Relaxed point defects in Ge2TiO6 (Pbcn)

Each is one defect in a periodic cell, named by the atoms that it adds and removes. Nearby atoms may have rearranged, and its site needn't be the most stable one. Unless it was free, the lattice is the bulk crystal's, which may come from another functional.

One interstitial F atom (FGe32O96Ti16, charge -1), loosely relaxed in r2SCAN:
145
Lattice="0 0 -9.6283 8.8003 0 -4.8141 0 -16.1677 0" pbc="T T T"
Ge 6.628 -12.597 -13.235
Ge 6.601 -7.206 -13.234
Ti 6.622 -1.82 -13.211
O 5.657 -14.086 -12.571
O 5.432 -11.406 -12.396
O 5.611 -8.669 -12.4
O 5.426 -5.991 -12.448
O 5.589 -3.331 -12.392
O 5.41 -0.551 -12.349
O 7.609 -12.856 -11.654
O 7.599 -7.481 -11.661
O 7.772 -4.758 -11.667
O 7.797 -15.564 -11.639
O 7.772 -10.167 -11.614
O 7.635 -2.08 -11.603
F 4.424 -14.573 -10.796
Ti 2.377 -14.418 -10.812
Ti 6.439 -14.418 -10.819
Ge 8.776 -11.67 -10.822
Ge 4.406 -11.621 -10.821
Ge 2.2 -8.942 -10.819
Ge 6.605 -8.94 -10.826
Ti 4.403 -6.264 -10.824
Ge 6.612 -3.587 -10.81
Ge 4.401 -0.929 -10.825
O 5.547 -2.188 -10.053
O 1.01 -15.563 -10.004
O 1.199 -12.854 -9.988
O 5.614 -12.776 -9.973
O 1.033 -10.165 -10.029
O 5.425 -10.148 -10.036
O 1.207 -7.48 -9.986
O 5.611 -7.486 -9.992
O 1.033 -4.757 -9.984
O 5.434 -4.78 -9.982
O 1.17 -2.08 -10.043
O 5.677 -15.937 -9.703
O 7.599 -8.664 -9.254
O 3.216 -3.331 -9.258
O 7.623 -3.304 -9.256
O 3.398 -0.551 -9.293
O 7.603 -14.08 -9.224
O 3.376 -11.407 -9.247
O 7.779 -11.394 -9.248
O 3.195 -8.669 -9.246
O 3.379 -5.991 -9.2
O 7.78 -5.984 -9.205
O 7.917 -0.629 -9.243
O 3.145 -14.088 -9.061
Ti 6.562 -1.671 -8.502
Ge 0.003 -15.273 -8.416
Ge 4.419 -15.323 -8.377
Ge 2.177 -12.592 -8.407
Ge 6.625 -12.601 -8.412
Ti 0.001 -9.884 -8.414
Ti 4.404 -9.897 -8.411
Ge 2.205 -7.206 -8.413
Ge 6.603 -7.206 -8.422
Ge 0 -4.512 -8.419
Ge 4.407 -4.499 -8.411
Ge 8.798 -4.473 -8.419
Ti 2.182 -1.821 -8.436
O 1.134 -14.053 -7.585
O 5.567 -14.062 -7.619
O 1.02 -11.4 -7.568
O 5.44 -11.401 -7.576
O 1.207 -8.667 -7.579
O 5.611 -8.669 -7.584
O 1.026 -5.99 -7.627
O 5.428 -5.99 -7.628
O 1.161 -3.314 -7.573
O 5.562 -3.299 -7.6
O 1.004 -0.576 -7.593
O 5.374 -0.612 -7.495
O 7.784 -15.554 -6.861
O 7.648 -12.836 -6.856
O 7.775 -4.739 -6.852
O 3.398 -15.582 -6.834
O 3.218 -12.809 -6.827
O 3.38 -10.155 -6.795
O 7.786 -10.161 -6.793
O 3.195 -7.48 -6.839
O 7.596 -7.481 -6.848
O 3.364 -4.744 -6.842
O 3.221 -2.101 -6.828
O 7.583 -2.059 -6.816
Ti 6.592 -14.351 -5.996
Ti 2.211 -14.345 -6.02
Ge 4.404 -11.638 -6.007
Ge 2.2 -8.946 -6.005
Ge 6.606 -8.947 -6.014
Ti 0.01 -6.261 -6.001
Ti 8.799 -6.26 -6.021
Ti 4.405 -6.249 -6.01
Ge 2.205 -3.532 -5.982
Ge 6.6 -3.523 -6.046
Ge 4.398 -0.917 -6.004
Ge 8.768 -0.852 -6.01
Ge 0.037 -0.849 -6.013
O 1.028 -15.554 -5.157
O 5.407 -15.579 -5.176
O 1.159 -12.835 -5.157
O 5.588 -12.812 -5.187
O 1.021 -10.159 -5.223
O 5.426 -10.155 -5.221
O 1.21 -7.48 -5.17
O 5.612 -7.481 -5.18
O 1.028 -4.74 -5.17
O 5.442 -4.742 -5.181
O 1.22 -2.065 -5.209
O 5.581 -2.1 -5.187
O 3.43 -0.615 -4.505
O 3.24 -14.061 -4.396
O 7.67 -14.054 -4.429
O 3.367 -11.401 -4.437
O 7.785 -11.402 -4.445
O 3.195 -8.669 -4.433
O 7.597 -8.668 -4.439
O 3.379 -5.99 -4.392
O 7.78 -5.989 -4.393
O 3.24 -3.305 -4.425
O 7.644 -3.312 -4.449
O 7.803 -0.575 -4.427
Ge 0.009 -15.252 -3.601
Ge 4.389 -15.316 -3.634
Ge 2.184 -12.604 -3.599
Ti 0.004 -9.891 -3.601
Ti 4.4 -9.897 -3.603
Ge 2.204 -7.205 -3.598
Ge 4.4 -4.501 -3.611
Ti 2.228 -1.694 -3.532
O 1.207 -14.078 -2.786
O 1.032 -11.395 -2.763
O 1.208 -8.664 -2.763
O 1.026 -5.985 -2.816
O 1.178 -3.309 -2.767
O 0.907 -0.626 -2.771
O 3.15 -15.902 -2.29
O 3.206 -12.789 -2.041
O 3.381 -10.152 -1.979
O 3.195 -7.488 -2.027
O 3.371 -4.778 -2.039
O 3.252 -2.181 -1.971
Ge 0.031 -11.67 -1.192
Ge 2.194 -3.585 -1.211

One interstitial F atom (FGe32O96Ti16, charge +1), loosely relaxed in r2SCAN:
145
Lattice="0 0 -9.6283 8.8003 0 -4.8141 0 -16.1677 0" pbc="T T T"
Ge 6.65 -12.66 -13.233
Ti 8.787 -9.894 -13.215
Ti 6.614 -1.819 -13.218
O 5.601 -14.113 -12.409
O 5.483 -11.514 -12.388
O 5.667 -8.664 -12.402
O 5.42 -6.012 -12.44
O 5.575 -3.336 -12.387
O 5.403 -0.606 -12.386
O 7.835 -15.613 -11.661
O 7.645 -7.446 -11.7
O 7.776 -4.748 -11.661
O 7.671 -12.878 -11.648
O 7.777 -10.175 -11.591
O 7.635 -2.1 -11.607
O 4.136 -10.107 -11.182
Ge 6.73 -8.832 -10.857
Ti 2.177 -14.405 -10.815
Ti 6.675 -14.42 -10.81
Ge 4.461 -11.932 -10.836
Ti 4.393 -6.276 -10.827
Ge 2.205 -3.573 -10.82
Ge 6.6 -3.573 -10.82
Ge 4.413 -0.88 -10.817
O 1.01 -15.605 -9.982
O 5.419 -15.591 -9.983
O 1.195 -12.846 -9.982
O 0.989 -10.163 -10.023
O 5.62 -7.522 -9.999
O 5.435 -4.775 -9.985
O 1.028 -4.75 -9.983
O 1.189 -2.099 -10.03
O 5.584 -2.103 -10.03
O 5.644 -12.892 -9.942
O 1.147 -7.435 -9.925
F 5.764 -10.146 -9.82
O 3.437 -11.461 -9.275
O 3.149 -8.706 -9.266
O 7.652 -8.628 -9.255
O 3.241 -3.342 -9.254
O 7.637 -3.329 -9.256
O 7.822 -0.608 -9.255
O 3.25 -14.087 -9.218
O 7.653 -14.102 -9.182
O 7.793 -11.443 -9.249
O 3.382 -6.019 -9.204
O 7.774 -5.988 -9.199
O 3.423 -0.6 -9.247
Ge 0.028 -15.33 -8.411
Ge 4.421 -15.312 -8.417
Ge 2.217 -12.624 -8.408
Ge 6.646 -12.62 -8.366
Ti 4.315 -9.907 -8.369
Ti 8.781 -9.916 -8.414
Ge 2.194 -7.196 -8.382
Ge 6.598 -7.22 -8.408
Ge 0.008 -4.508 -8.414
Ge 4.41 -4.53 -8.415
Ti 2.221 -1.827 -8.418
Ti 6.605 -1.819 -8.416
O 1.203 -14.1 -7.629
O 5.599 -14.095 -7.615
O 1.049 -11.417 -7.577
O 5.442 -11.423 -7.567
O 1.206 -8.683 -7.567
O 5.595 -8.696 -7.587
O 1.034 -5.974 -7.615
O 5.422 -6.004 -7.629
O 1.18 -3.323 -7.571
O 5.571 -3.332 -7.577
O 1.02 -0.608 -7.576
O 5.412 -0.598 -7.572
O 7.757 -4.743 -6.851
O 3.428 -15.586 -6.845
O 7.824 -15.602 -6.839
O 7.651 -12.866 -6.817
O 3.25 -12.849 -6.839
O 3.376 -10.173 -6.8
O 7.764 -10.182 -6.798
O 3.204 -7.501 -6.846
O 7.565 -7.479 -6.825
O 3.375 -4.763 -6.848
O 3.241 -2.097 -6.795
O 7.627 -2.104 -6.798
Ti 2.224 -14.386 -6.006
Ti 6.611 -14.404 -6.002
Ge 0.021 -11.667 -6.006
Ge 4.441 -11.685 -5.984
Ge 6.581 -8.967 -6.008
Ge 2.195 -8.939 -5.986
Ti 4.401 -6.271 -6.001
Ti 0.023 -6.221 -5.987
Ti 8.75 -6.219 -6.03
Ge 2.221 -3.562 -6.009
Ge 6.588 -3.556 -6
Ge 0.028 -0.902 -6.004
Ge 4.412 -0.879 -6.003
O 1.014 -15.596 -5.173
O 5.408 -15.595 -5.157
O 1.182 -12.863 -5.181
O 5.595 -12.883 -5.163
O 1.036 -10.178 -5.209
O 5.414 -10.185 -5.194
O 1.222 -7.471 -5.191
O 5.602 -7.496 -5.178
O 5.434 -4.762 -5.167
O 1.046 -4.745 -5.164
O 1.197 -2.104 -5.212
O 5.583 -2.095 -5.212
O 3.237 -14.092 -4.386
O 7.654 -14.111 -4.384
O 3.39 -11.432 -4.427
O 7.784 -11.431 -4.428
O 3.203 -8.673 -4.431
O 7.599 -8.686 -4.449
O 3.377 -5.996 -4.385
O 7.766 -5.974 -4.394
O 3.245 -3.332 -4.436
O 7.635 -3.324 -4.44
O 3.415 -0.597 -4.433
O 7.822 -0.608 -4.434
Ge 0.022 -15.334 -3.597
Ge 4.413 -15.312 -3.587
Ge 2.18 -12.623 -3.625
Ge 2.192 -7.209 -3.61
Ge 6.608 -7.202 -3.629
Ge 0.008 -4.504 -3.6
Ge 4.407 -4.525 -3.596
Ti 2.226 -1.822 -3.593
Ti 4.411 -9.926 -3.548
O 1.188 -14.1 -2.811
O 0.988 -11.453 -2.779
O 1.082 -8.587 -2.781
O 1.021 -5.976 -2.811
O 1.176 -3.324 -2.756
O 1.01 -0.607 -2.757
O 2.876 -10.128 -2.204
O 3.205 -12.868 -2.055
O 3.415 -15.584 -2.019
O 3.15 -7.503 -2.013
O 3.373 -4.767 -2.029
O 3.237 -2.101 -1.976
Ge 0.007 -11.659 -1.179
Ge 2.002 -8.812 -1.165
Ge 0.004 -0.901 -1.195

One interstitial F atom (FGe32O96Ti16, charge +3), loosely relaxed in r2SCAN:
145
Lattice="0 0 -9.6283 8.8003 0 -4.8141 0 -16.1677 0" pbc="T T T"
Ti 8.755 -9.814 -13.263
Ge 8.696 -15.463 -13.227
Ge 6.62 -12.611 -13.216
Ge 6.59 -7.174 -13.226
Ti 6.586 -1.907 -13.215
O 5.607 -14.093 -12.426
O 5.457 -11.413 -12.404
O 5.623 -8.678 -12.408
O 5.412 -5.995 -12.44
O 5.561 -3.351 -12.378
O 5.408 -0.622 -12.379
O 7.694 -12.869 -11.684
O 7.609 -7.509 -11.684
O 7.77 -4.779 -11.668
O 7.781 -15.629 -11.627
O 7.811 -10.203 -11.64
O 7.619 -2.124 -11.599
Ti 2.276 -14.479 -10.86
Ge 4.44 -11.644 -10.87
Ge 6.615 -8.945 -10.85
Ti 6.605 -14.395 -10.797
Ge 8.793 -11.688 -10.793
Ti 4.384 -6.279 -10.827
Ge 2.2 -3.579 -10.824
Ge 6.607 -3.604 -10.81
Ge 4.422 -0.932 -10.802
Ge 8.784 -0.921 -10.791
O 0.971 -10.182 -10.082
O 5.446 -10.174 -10.052
O 5.385 -15.587 -9.983
O 5.567 -12.853 -10.004
O 1.2 -7.512 -9.996
O 5.604 -7.497 -10.002
O 1.034 -4.764 -9.986
O 5.429 -4.774 -9.983
O 1.179 -2.086 -10.029
O 5.582 -2.12 -10.019
O 0.988 -15.518 -9.932
O 3.38 -11.366 -9.319
O 7.765 -11.406 -9.27
O 3.187 -8.695 -9.268
O 7.591 -8.659 -9.283
O 3.231 -3.326 -9.259
O 7.637 -3.336 -9.252
O 3.391 -0.579 -9.261
O 7.633 -14.078 -9.198
O 3.371 -6.002 -9.213
O 7.784 -5.988 -9.222
O 7.798 -0.602 -9.225
O 3.178 -14.061 -9.136
O 0.828 -12.862 -8.951
Ge 4.406 -15.359 -8.399
Ge 8.78 -15.317 -8.384
Ge 6.584 -12.596 -8.448
Ti 4.456 -9.827 -8.445
Ge 2.203 -7.212 -8.435
Ge 6.598 -7.167 -8.446
Ge 0.007 -4.538 -8.417
Ge 4.397 -4.523 -8.424
Ti 6.603 -1.85 -8.403
Ti 2.193 -1.847 -8.408
Ge 2.644 -12.528 -8.234
O 5.565 -14.101 -7.645
O 1.196 -11.445 -7.585
O 5.391 -11.425 -7.603
O 1.218 -8.712 -7.6
O 5.58 -8.632 -7.596
O 1.028 -6.016 -7.633
O 5.417 -5.987 -7.635
O 1.168 -3.343 -7.574
O 5.563 -3.336 -7.571
O 0.96 -0.639 -7.567
O 5.388 -0.61 -7.567
F 1.116 -14.319 -7.388
O 7.576 -12.812 -6.881
O 7.683 -10.076 -6.9
O 3.196 -7.508 -6.865
O 7.576 -7.462 -6.869
O 3.362 -4.762 -6.855
O 7.773 -4.762 -6.856
O 3.391 -15.592 -6.835
O 7.808 -15.574 -6.816
O 3.374 -10.222 -6.819
O 3.216 -2.101 -6.793
O 7.62 -2.109 -6.796
O 3.353 -12.921 -6.682
Ge 8.583 -11.462 -6.152
Ti 6.57 -14.363 -6.035
Ge 2.229 -8.946 -6.036
Ge 6.563 -8.866 -6.025
Ti 0.011 -6.275 -6.016
Ti 4.385 -6.248 -6.023
Ge 2.198 -3.58 -6.005
Ge 6.598 -3.594 -6.014
Ge 4.408 -0.918 -6.001
Ge 8.792 -0.907 -6.019
Ge 4.478 -11.597 -5.942
Ti 2.295 -14.48 -5.796
O 1.048 -10.205 -5.278
O 5.414 -15.583 -5.182
O 1.21 -12.873 -5.164
O 5.439 -10.137 -5.223
O 1.202 -7.525 -5.18
O 5.595 -7.474 -5.165
O 1.037 -4.769 -5.172
O 5.424 -4.767 -5.168
O 1.179 -2.105 -5.204
O 5.573 -2.116 -5.21
O 0.995 -15.616 -5.111
O 5.602 -12.845 -5.148
O 7.754 -11.383 -4.461
O 3.196 -8.686 -4.455
O 7.593 -8.654 -4.467
O 7.781 -0.65 -4.465
O 7.638 -14.119 -4.368
O 3.388 -11.407 -4.407
O 3.367 -5.999 -4.402
O 7.779 -5.999 -4.398
O 7.63 -3.351 -4.443
O 3.232 -3.325 -4.438
O 3.412 -0.573 -4.444
O 3.267 -14.096 -4.287
Ti 0.029 -9.826 -3.698
Ge 4.481 -15.353 -3.585
Ge 2.188 -12.555 -3.563
Ti 4.387 -9.853 -3.586
Ge 2.198 -7.203 -3.614
Ge 0.01 -4.522 -3.604
Ge 4.385 -4.534 -3.602
Ti 2.204 -1.831 -3.594
O 1.185 -14.069 -2.772
O 0.988 -11.368 -2.796
O 1.2 -8.68 -2.782
O 1.024 -6 -2.821
O 1.169 -3.321 -2.759
O 1.011 -0.573 -2.728
O 3.193 -7.512 -2.051
O 3.435 -15.611 -2.033
O 3.207 -12.849 -1.986
O 3.377 -10.181 -1.989
O 3.359 -4.768 -2.037
O 3.229 -2.101 -1.982
Ge 2.192 -8.954 -1.209
Ti 0.002 -6.264 -1.204
O 1.061 -12.715 -0.606

One interstitial F atom (FGe32O96Ti16, atomic moments summing to 0.9 μB), loosely relaxed in r2SCAN:
145
Lattice="0 0 -9.6283 8.8003 0 -4.8141 0 -16.1677 0" pbc="T T T"
Ge 6.623 -12.587 -13.236
Ge 6.604 -7.209 -13.234
Ti 6.621 -1.811 -13.211
O 5.646 -14.088 -12.573
O 5.427 -11.406 -12.398
O 5.61 -8.668 -12.4
O 5.434 -5.992 -12.442
O 5.589 -3.321 -12.384
O 5.347 -0.528 -12.325
O 7.6 -12.858 -11.656
O 7.6 -7.485 -11.663
O 7.781 -4.758 -11.667
O 7.789 -15.569 -11.637
O 7.769 -10.168 -11.616
O 7.625 -2.066 -11.597
F 4.296 -14.633 -10.887
Ti 6.44 -14.423 -10.837
Ti 2.301 -14.308 -10.774
Ge 8.764 -11.667 -10.824
Ge 4.399 -11.61 -10.825
Ge 2.197 -8.94 -10.82
Ge 6.601 -8.945 -10.828
Ti 4.399 -6.273 -10.818
Ge 2.206 -3.584 -10.824
Ge 6.626 -3.597 -10.808
Ge 4.434 -0.99 -10.775
O 1.01 -15.55 -9.989
O 1.183 -12.836 -9.973
O 5.565 -12.829 -9.984
O 1.029 -10.163 -10.03
O 5.426 -10.162 -10.036
O 1.209 -7.479 -9.985
O 5.609 -7.491 -9.991
O 1.036 -4.752 -9.984
O 5.443 -4.779 -9.981
O 5.583 -2.196 -10.021
O 1.188 -2.073 -10.043
O 5.656 -15.883 -9.734
O 7.761 -11.399 -9.256
O 7.594 -8.665 -9.258
O 3.234 -3.321 -9.252
O 7.643 -3.314 -9.252
O 3.408 -0.555 -9.294
O 7.597 -14.077 -9.235
O 3.369 -11.4 -9.247
O 3.196 -8.668 -9.249
O 3.382 -5.989 -9.202
O 7.781 -5.99 -9.208
O 7.942 -0.634 -9.205
O 3.156 -14.07 -9.054
Ti 6.603 -1.709 -8.452
Ge 0 -15.272 -8.408
Ge 4.422 -15.321 -8.374
Ge 2.186 -12.572 -8.385
Ge 6.612 -12.606 -8.425
Ti 0.001 -9.878 -8.413
Ti 4.403 -9.891 -8.41
Ge 2.209 -7.206 -8.414
Ge 6.602 -7.209 -8.423
Ge 0.002 -4.521 -8.422
Ge 4.424 -4.505 -8.412
Ge 8.798 -4.504 -8.42
Ti 2.185 -1.816 -8.422
O 1.134 -14.05 -7.586
O 5.574 -14.072 -7.615
O 1.017 -11.397 -7.563
O 5.436 -11.408 -7.583
O 1.209 -8.667 -7.578
O 5.61 -8.668 -7.583
O 1.03 -5.989 -7.628
O 5.434 -5.99 -7.628
O 1.163 -3.316 -7.584
O 5.584 -3.301 -7.584
O 1.002 -0.576 -7.585
O 5.381 -0.623 -7.506
O 7.819 -15.564 -6.866
O 7.642 -12.838 -6.86
O 3.376 -4.751 -6.853
O 3.399 -15.59 -6.831
O 3.224 -12.81 -6.818
O 3.38 -10.157 -6.797
O 7.778 -10.16 -6.797
O 3.197 -7.482 -6.84
O 7.597 -7.482 -6.85
O 7.78 -4.741 -6.845
O 3.222 -2.104 -6.815
O 7.629 -2.056 -6.803
Ti 2.209 -14.338 -6.026
Ti 6.611 -14.345 -6.002
Ge 4.412 -11.634 -6.006
Ge 2.2 -8.951 -6.005
Ge 6.606 -8.946 -6.014
Ti 0.01 -6.276 -6.008
Ti 4.409 -6.263 -6.011
Ge 2.205 -3.568 -6.015
Ge 6.612 -3.536 -6.027
Ge 4.399 -0.911 -5.999
Ge 0.03 -0.844 -6.006
O 5.411 -15.592 -5.186
O 1.022 -15.548 -5.172
O 1.154 -12.834 -5.163
O 5.589 -12.821 -5.188
O 1.016 -10.162 -5.222
O 5.428 -10.158 -5.223
O 1.211 -7.485 -5.171
O 5.613 -7.483 -5.178
O 1.037 -4.752 -5.174
O 5.448 -4.745 -5.176
O 1.208 -2.088 -5.229
O 5.585 -2.097 -5.187
O 3.42 -0.624 -4.471
O 3.23 -14.061 -4.391
O 7.665 -14.057 -4.424
O 3.368 -11.398 -4.443
O 7.781 -11.399 -4.446
O 3.194 -8.67 -4.436
O 7.599 -8.666 -4.441
O 3.386 -5.994 -4.392
O 7.78 -5.987 -4.394
O 3.247 -3.333 -4.444
O 7.643 -3.303 -4.437
O 7.809 -0.575 -4.426
Ge 4.388 -15.307 -3.669
Ge 0.016 -15.228 -3.615
Ge 2.174 -12.579 -3.609
Ti 0.002 -9.882 -3.607
Ti 4.4 -9.891 -3.606
Ge 2.206 -7.206 -3.601
Ge 4.422 -4.524 -3.603
Ti 2.223 -1.838 -3.603
O 1.18 -14.039 -2.793
O 1.019 -11.382 -2.767
O 1.205 -8.661 -2.765
O 1.028 -5.986 -2.817
O 1.178 -3.323 -2.764
O 1.042 -0.575 -2.765
O 3.061 -15.824 -2.263
O 3.183 -12.755 -2.043
O 3.381 -10.142 -1.982
O 3.193 -7.483 -2.03
O 3.377 -4.768 -2.038
O 3.255 -2.159 -1.98
Ge 0.009 -11.645 -1.199
Ti 0 -6.269 -1.205
Ge 0.006 -0.831 -1.19

One interstitial F atom (FGe32O96Ti16, charge +2, atomic moments summing to 0.9 μB), loosely relaxed in r2SCAN:
145
Lattice="0 0 -9.6283 8.8003 0 -4.8141 0 -16.1677 0" pbc="T T T"
Ge 8.686 -15.447 -13.239
Ge 6.619 -12.615 -13.221
Ti 8.786 -9.864 -13.238
Ge 6.603 -7.192 -13.223
Ti 6.586 -1.901 -13.219
O 5.597 -14.094 -12.425
O 5.453 -11.415 -12.401
O 5.617 -8.676 -12.398
O 5.418 -6 -12.439
O 5.563 -3.353 -12.38
O 5.409 -0.625 -12.385
O 7.678 -12.868 -11.678
O 7.604 -7.499 -11.667
O 7.772 -4.775 -11.665
O 7.776 -15.629 -11.635
O 7.795 -10.189 -11.624
O 7.62 -2.121 -11.602
Ti 2.268 -14.47 -10.856
Ge 4.43 -11.644 -10.86
Ti 6.605 -14.382 -10.803
Ge 6.612 -8.949 -10.84
Ti 4.389 -6.284 -10.825
Ge 2.203 -3.577 -10.824
Ge 6.609 -3.599 -10.81
Ge 4.421 -0.919 -10.806
Ge 8.788 -0.913 -10.798
O 0.985 -10.19 -10.068
O 5.384 -15.585 -9.987
O 5.561 -12.851 -10
O 5.44 -10.173 -10.045
O 1.204 -7.503 -9.994
O 5.603 -7.497 -9.992
O 1.036 -4.761 -9.985
O 5.43 -4.771 -9.983
O 1.178 -2.089 -10.032
O 5.581 -2.116 -10.024
O 0.983 -15.538 -9.939
O 3.372 -11.362 -9.306
O 7.769 -11.408 -9.275
O 3.189 -8.689 -9.262
O 7.591 -8.658 -9.272
O 3.233 -3.325 -9.258
O 7.637 -3.334 -9.25
O 3.389 -0.577 -9.264
O 7.632 -14.082 -9.204
O 3.373 -6.001 -9.208
O 7.784 -5.989 -9.215
O 7.801 -0.603 -9.231
O 3.174 -14.05 -9.143
O 0.872 -12.918 -9.016
Ge 4.393 -15.331 -8.411
Ge 8.79 -15.313 -8.395
Ge 6.582 -12.593 -8.45
Ti 4.45 -9.829 -8.428
Ge 2.201 -7.214 -8.428
Ge 6.603 -7.178 -8.434
Ge 0.007 -4.537 -8.415
Ge 4.398 -4.524 -8.423
Ti 2.193 -1.838 -8.411
Ti 6.599 -1.837 -8.406
Ge 2.534 -12.484 -8.238
O 5.561 -14.095 -7.649
O 5.397 -11.418 -7.601
O 1.217 -8.692 -7.593
O 5.595 -8.636 -7.583
O 1.03 -6.008 -7.63
O 5.422 -5.988 -7.631
O 1.17 -3.34 -7.575
O 5.563 -3.335 -7.575
O 0.957 -0.634 -7.578
O 5.382 -0.604 -7.579
O 1.15 -11.387 -7.497
F 1.095 -14.311 -7.383
O 7.571 -12.814 -6.891
O 7.7 -10.093 -6.876
O 3.2 -7.5 -6.858
O 7.585 -7.466 -6.857
O 3.367 -4.761 -6.852
O 7.775 -4.761 -6.854
O 3.385 -15.587 -6.843
O 7.811 -15.575 -6.827
O 3.399 -10.193 -6.806
O 3.217 -2.097 -6.796
O 7.619 -2.107 -6.798
O 3.325 -12.903 -6.715
Ge 8.613 -11.492 -6.137
Ti 6.576 -14.359 -6.035
Ge 0.011 -11.676 -5.993
Ge 4.466 -11.6 -5.956
Ge 2.226 -8.949 -6.029
Ge 6.581 -8.883 -6.006
Ti 0.012 -6.277 -6.011
Ti 4.393 -6.257 -6.019
Ge 2.2 -3.578 -6.006
Ge 6.598 -3.591 -6.016
Ge 4.408 -0.906 -6.008
Ge 8.793 -0.901 -6.021
Ti 2.295 -14.458 -5.811
O 5.407 -15.592 -5.191
O 1.207 -12.875 -5.157
O 5.593 -12.843 -5.156
O 1.046 -10.176 -5.241
O 5.444 -10.145 -5.213
O 1.209 -7.511 -5.175
O 5.604 -7.477 -5.162
O 1.037 -4.765 -5.171
O 5.428 -4.766 -5.168
O 1.18 -2.105 -5.208
O 5.572 -2.116 -5.215
O 1 -15.621 -5.126
O 7.76 -11.398 -4.461
O 7.778 -0.654 -4.468
O 7.6 -14.136 -4.379
O 3.383 -11.407 -4.414
O 3.201 -8.68 -4.448
O 7.602 -8.667 -4.444
O 3.372 -6 -4.398
O 7.782 -6 -4.394
O 7.631 -3.352 -4.444
O 3.234 -3.329 -4.438
O 3.412 -0.581 -4.445
O 3.282 -14.096 -4.311
Ti 0.026 -9.836 -3.68
Ge 4.479 -15.353 -3.59
Ge 2.189 -12.564 -3.566
Ti 4.394 -9.863 -3.587
Ge 2.202 -7.208 -3.607
Ge 0.009 -4.523 -3.603
Ge 4.39 -4.538 -3.601
Ti 2.206 -1.829 -3.597
O 1.207 -14.094 -2.811
O 0.995 -11.371 -2.799
O 1.202 -8.676 -2.773
O 1.028 -5.998 -2.817
O 1.171 -3.324 -2.76
O 1.009 -0.585 -2.736
O 3.434 -15.612 -2.039
O 3.223 -12.853 -2.003
O 3.376 -10.18 -1.987
O 3.194 -7.509 -2.042
O 3.363 -4.768 -2.034
O 3.231 -2.101 -1.982
Ge 2.188 -8.962 -1.198
Ti 0.007 -6.267 -1.199
O 1.043 -12.812 -0.709
